Relaxed structures: Fd-3m LaRh2(110) on Cmc21 ZrGeTe4(010)

2 cells of LaRh2(110) on 2 of ZrGeTe4(010), with [001] along [100]; the film is strained by +4.8% and +2.8% in the plane and −3.6% along its normal. The learned potential PET-MAD placed the film on the substrate, for up to three pairs of terminations. DFT then relaxed up to 6 Å on each side of the interface, with the rest of the substrate held and the rest of the film rigid, and the same atoms of each slab alone.

The interface (12 Ge, 20 La, 40 Rh, 48 Te and 12 Zr atoms), relaxed in r2SCAN+rVV10:
132
Lattice="7.9903 0 0 0 11.0912 0 0 0 50.4" pbc="T T F"
Te 0.006 10.726 7.227
Te 4.001 10.726 7.227
Te 0.002 2.08 8.465
Te 3.998 2.08 8.465
Te 1.993 8.044 8.822
Te 5.988 8.044 8.822
Zr 1.999 0.023 9.348
Zr 5.994 0.023 9.348
Te 1.996 4.697 10.467
Te 5.991 4.697 10.467
Ge 3.994 7.691 10.583
Ge 7.989 7.691 10.583
Ge 1.997 2.131 11.267
Ge 5.992 2.131 11.267
Te 0.003 10.258 11.386
Te 3.998 10.258 11.386
Zr 0 5.552 12.492
Zr 3.995 5.552 12.492
Te 0 2.52 13.011
Te 3.995 2.52 13.011
Te 1.998 7.613 13.343
Te 5.993 7.613 13.343
Te 1.998 5.219 14.676
Te 5.993 5.219 14.676
Te 1.998 10.764 15.269
Te 5.993 10.764 15.269
Te 1.998 2.068 16.602
Te 5.993 2.068 16.602
Te 0 8.065 16.935
Te 3.995 8.065 16.935
Zr 0 0.006 17.453
Zr 3.995 0.006 17.453
Te 0 4.695 18.586
Te 3.995 4.695 18.586
Ge 1.998 7.665 18.685
Ge 5.993 7.665 18.685
Ge 0 2.119 19.388
Ge 3.995 2.119 19.388
Te 1.998 10.241 19.487
Te 5.993 10.241 19.487
Zr 1.998 5.552 20.62
Zr 5.993 5.552 20.62
Te 1.998 2.52 21.138
Te 5.993 2.52 21.138
Te 0 7.613 21.471
Te 3.995 7.613 21.471
Te 0 5.219 22.804
Te 3.995 5.219 22.804
Te 0 10.764 23.397
Te 3.995 10.764 23.397
Te 0 2.068 24.73
Te 3.995 2.068 24.73
Te 1.998 8.065 25.062
Te 5.993 8.065 25.062
Zr 5.99 0.003 25.544
Zr 2.002 0.011 25.56
Ge 4.012 7.706 26.807
Ge 7.982 7.708 26.831
Te 2.156 4.706 26.912
Te 5.874 4.676 26.967
Ge 5.972 2.028 27.547
Te 4.003 10.236 27.543
Ge 2.048 2.077 27.564
Te 7.985 10.271 27.557
Zr 0.019 5.536 28.722
Zr 4.09 6.01 29.061
Te 7.98 2.252 29.342
Te 4.018 1.925 29.41
Te 1.972 8.057 29.788
Te 6.115 8.151 30.081
Te 2.021 4.755 30.607
Te 6.053 4.912 30.887
Rh 0.079 6.647 31.228
Rh 3.933 8.557 31.442
Rh 7.575 0.826 31.501
Rh 4.034 3.39 31.535
La 3.311 0.411 32.204
La 0.587 9.205 32.566
Rh 5.794 10.273 32.837
La 0.615 3.11 32.857
Rh 5.943 7.53 32.924
Rh 5.699 1.895 33.011
La 2.979 6.37 33.023
Rh 5.697 4.682 33.352
Rh 7.823 0.522 34.138
Rh 3.633 3.196 34.142
Rh 7.895 6.147 34.098
Rh 3.76 8.956 34.111
La 4.683 0.485 35.389
Rh 1.77 1.878 35.432
La 6.779 8.893 35.41
Rh 1.78 10.248 35.4
Rh 1.761 4.677 35.459
Rh 1.754 7.51 35.475
La 6.729 3.197 35.569
La 4.886 6.124 35.604
Rh 7.765 0.526 36.731
Rh 3.766 3.302 36.73
Rh 7.765 6.072 36.731
Rh 3.766 8.848 36.73
La 2.731 0.529 38.034
Rh 5.768 1.917 38.034
La 0.809 3.3 38.036
Rh 5.766 4.689 38.033
La 2.731 6.075 38.034
Rh 5.768 7.463 38.034
La 0.809 8.845 38.036
Rh 5.766 10.234 38.033
Rh 7.8 0.51 39.377
Rh 3.732 3.283 39.378
Rh 7.8 6.056 39.377
Rh 3.732 8.829 39.378
La 4.796 0.473 40.504
La 6.728 3.249 40.499
La 4.796 6.019 40.504
La 6.728 8.794 40.499
Rh 1.738 1.975 40.678
Rh 1.793 4.74 40.678
Rh 1.738 7.521 40.678
Rh 1.793 10.286 40.678
Rh 7.825 0.542 42.017
Rh 3.704 3.305 42.021
Rh 7.825 6.088 42.017
Rh 3.704 8.851 42.021
Rh 5.907 2.124 42.914
Rh 5.618 4.902 42.912
Rh 5.907 7.67 42.914
Rh 5.618 10.448 42.912
La 3.001 0.963 43.176
La 0.462 3.742 43.214
La 3.001 6.508 43.176
La 0.462 9.287 43.214

The strained slab of Fd-3m LaRh2(110) alone (20 La and 40 Rh atoms), relaxed in r2SCAN+rVV10:
60
Lattice="7.9903 0 0 0 11.0912 0 0 0 25.6" pbc="T T F"
Rh 7.831 0.135 7.029
Rh 3.801 3.621 7.018
Rh 7.84 5.68 7.031
Rh 3.802 9.175 7.016
La 3.012 0.45 7.821
La 0.635 3.356 7.831
La 3.003 5.999 7.836
La 0.628 8.907 7.824
Rh 5.794 1.899 8.304
Rh 5.795 7.443 8.304
Rh 5.802 4.671 8.427
Rh 5.801 10.216 8.43
Rh 7.855 0.576 9.524
Rh 3.746 3.24 9.52
Rh 7.854 6.122 9.525
Rh 3.745 8.784 9.52
Rh 1.809 1.895 10.749
Rh 1.806 4.668 10.726
Rh 1.806 10.213 10.725
La 4.785 0.517 10.77
La 6.815 3.271 10.762
La 4.789 6.063 10.771
Rh 1.809 7.441 10.75
La 6.817 8.817 10.762
Rh 7.8 0.501 12.084
Rh 3.801 3.277 12.082
Rh 7.8 6.046 12.084
Rh 3.801 8.823 12.082
La 2.765 0.504 13.386
Rh 5.803 1.892 13.386
La 0.844 3.274 13.389
Rh 5.801 4.663 13.385
La 2.765 6.05 13.386
Rh 5.803 7.438 13.386
La 0.844 8.82 13.389
Rh 5.801 10.209 13.385
Rh 7.835 0.485 14.729
Rh 3.767 3.258 14.73
Rh 7.835 6.03 14.729
Rh 3.767 8.803 14.73
La 4.831 0.448 15.856
La 6.763 3.224 15.851
La 4.831 5.994 15.856
La 6.763 8.769 15.851
Rh 1.773 1.95 16.03
Rh 1.828 4.715 16.03
Rh 1.773 7.495 16.03
Rh 1.828 10.26 16.03
Rh 7.86 0.517 17.369
Rh 3.739 3.28 17.374
Rh 7.86 6.063 17.369
Rh 3.739 8.825 17.374
Rh 5.942 2.099 18.266
Rh 5.653 4.877 18.264
Rh 5.942 7.644 18.266
Rh 5.653 10.422 18.264
La 3.036 0.938 18.528
La 3.036 6.483 18.528
La 0.497 3.716 18.566
La 0.497 9.262 18.566

The interface (12 Ge, 20 La, 40 Rh, 48 Te and 12 Zr atoms), relaxed in r2SCAN+rVV10:
132
Lattice="7.9903 0 0 0 11.0912 0 0 0 50.4" pbc="T T F"
Te 0.006 10.726 6.666
Te 4.001 10.726 6.666
Te 0.002 2.08 7.904
Te 3.998 2.08 7.904
Te 1.993 8.044 8.261
Te 5.988 8.044 8.261
Zr 1.999 0.023 8.787
Zr 5.994 0.023 8.787
Te 1.996 4.697 9.906
Te 5.991 4.697 9.906
Ge 3.994 7.691 10.022
Ge 7.989 7.691 10.022
Ge 1.997 2.131 10.705
Ge 5.992 2.131 10.705
Te 0.003 10.258 10.824
Te 3.998 10.258 10.824
Zr 0 5.552 11.931
Zr 3.995 5.552 11.931
Te 0 2.52 12.449
Te 3.995 2.52 12.449
Te 1.998 7.613 12.782
Te 5.993 7.613 12.782
Te 1.998 5.219 14.115
Te 5.993 5.219 14.115
Te 1.998 10.764 14.708
Te 5.993 10.764 14.708
Te 1.998 2.068 16.041
Te 5.993 2.068 16.041
Te 0 8.065 16.373
Te 3.995 8.065 16.373
Zr 0 0.006 16.892
Zr 3.995 0.006 16.892
Te 0 4.695 18.025
Te 3.995 4.695 18.025
Ge 1.998 7.665 18.124
Ge 5.993 7.665 18.124
Ge 0 2.119 18.826
Ge 3.995 2.119 18.826
Te 1.998 10.241 18.925
Te 5.993 10.241 18.925
Zr 1.998 5.552 20.059
Zr 5.993 5.552 20.059
Te 1.998 2.52 20.577
Te 5.993 2.52 20.577
Te 0 7.613 20.909
Te 3.995 7.613 20.909
Te 0 5.219 22.243
Te 3.995 5.219 22.243
Te 0 10.764 22.835
Te 3.995 10.764 22.835
Te 0 2.068 24.169
Te 3.995 2.068 24.169
Te 1.998 8.065 24.501
Te 5.993 8.065 24.501
Zr 1.99 0.009 24.982
Zr 6.022 0.003 24.982
Te 1.998 4.744 26.227
Te 6.159 4.688 26.27
Ge 0.011 7.681 26.322
Ge 3.979 7.675 26.255
Ge 2.131 2.135 26.9
Ge 6.214 2.061 26.874
Te 0.006 10.273 27.03
Te 3.987 10.258 26.993
Zr 4.084 5.514 28.114
Zr 0.077 5.571 28.421
Te 0.169 2.391 28.705
Te 4.266 2.531 28.668
Te 5.632 7.667 29.138
Te 1.333 7.913 29.572
Te 2.356 4.819 30.193
La 3.303 10.295 30.32
Rh 3.538 7.181 30.774
Rh 3.723 1.573 30.994
Te 7.176 4.556 31.075
La 6.462 1.411 32.103
Rh 1.572 3.236 32.21
La 6.591 7.751 32.204
Rh 1.56 8.823 32.175
Rh 1.606 0.536 32.449
Rh 1.59 6.098 32.43
La 4.469 4.632 32.541
Rh 3.711 7.469 33.452
Rh 7.629 10.224 33.498
Rh 3.605 2.059 33.565
Rh 7.595 4.719 33.649
La 3.071 10.282 34.386
Rh 5.662 0.58 34.836
La 0.623 1.821 34.847
Rh 5.652 6.114 34.846
Rh 5.653 8.85 34.84
Rh 5.635 3.31 34.903
La 2.393 4.73 34.905
La 0.706 7.657 34.851
Rh 3.597 1.899 36.11
Rh 3.579 7.471 36.057
Rh 7.634 10.264 36.133
Rh 7.565 4.715 36.202
Rh 1.631 0.554 37.415
La 6.587 1.94 37.416
Rh 1.634 3.328 37.416
La 4.665 4.711 37.419
Rh 1.631 6.1 37.415
La 6.587 7.486 37.416
Rh 1.634 8.874 37.416
La 4.665 10.256 37.419
Rh 3.647 1.937 38.688
Rh 3.647 7.483 38.688
Rh 7.609 4.709 38.763
Rh 7.609 10.255 38.763
La 0.629 1.936 39.966
La 2.674 4.71 40.028
La 0.629 7.481 39.966
La 2.674 10.256 40.028
Rh 5.571 0.526 40.08
Rh 5.573 3.359 40.076
Rh 5.571 6.072 40.08
Rh 5.573 8.904 40.076
Rh 3.582 1.934 41.248
Rh 3.582 7.479 41.248
Rh 7.568 4.713 41.372
Rh 7.568 10.258 41.372
Rh 1.555 0.581 42.407
Rh 1.559 3.313 42.401
Rh 1.555 6.127 42.407
Rh 1.559 8.858 42.401
La 6.411 1.967 42.537
La 6.411 7.513 42.537
La 3.86 4.736 43.298
La 3.86 10.282 43.298
Rh 3.612 1.981 43.75
Rh 3.612 7.527 43.75

The strained slab of Fd-3m LaRh2(110) alone (20 La and 40 Rh atoms), relaxed in r2SCAN+rVV10:
60
Lattice="7.9903 0 0 0 11.0912 0 0 0 26.88" pbc="T T F"
La 3.427 4.705 6.873
Rh 3.532 2.316 7.248
Rh 3.517 7.101 7.243
La 4.184 10.246 8.256
La 6.378 2.292 8.565
La 6.378 7.114 8.569
Rh 1.716 0.53 8.661
Rh 1.719 8.855 8.663
Rh 1.552 3.28 8.779
Rh 1.549 6.106 8.776
Rh 7.659 10.231 9.732
Rh 3.711 1.851 9.803
Rh 7.576 4.69 9.793
Rh 3.709 7.524 9.802
La 2.913 4.686 10.853
Rh 5.666 0.492 10.998
Rh 5.666 8.884 10.998
La 0.666 1.93 11.089
Rh 5.658 3.286 11.125
Rh 5.658 6.09 11.123
La 0.668 7.442 11.092
La 2.628 10.232 11.159
Rh 7.63 10.232 12.347
Rh 3.642 1.885 12.355
Rh 7.679 4.687 12.392
Rh 3.641 7.482 12.354
Rh 1.686 0.528 13.663
La 6.641 1.915 13.664
Rh 1.689 3.302 13.664
La 4.719 4.685 13.667
Rh 1.686 6.074 13.663
La 6.641 7.46 13.664
Rh 1.689 8.848 13.664
La 4.719 10.23 13.667
Rh 3.701 1.912 14.936
Rh 3.701 7.457 14.936
Rh 7.664 4.683 15.011
Rh 7.664 10.229 15.011
La 0.684 1.91 16.214
La 0.684 7.455 16.214
Rh 5.626 0.5 16.328
Rh 5.628 3.333 16.324
La 2.729 4.685 16.276
Rh 5.626 6.046 16.328
Rh 5.628 8.879 16.324
La 2.729 10.23 16.276
Rh 3.637 1.908 17.496
Rh 3.637 7.454 17.496
Rh 7.623 4.687 17.62
Rh 7.623 10.232 17.62
Rh 1.614 3.287 18.648
Rh 1.614 8.833 18.648
Rh 1.61 0.556 18.655
Rh 1.61 6.101 18.655
La 6.466 1.941 18.785
La 6.466 7.487 18.785
La 3.915 4.711 19.545
La 3.915 10.256 19.545
Rh 3.667 1.955 19.998
Rh 3.667 7.501 19.998
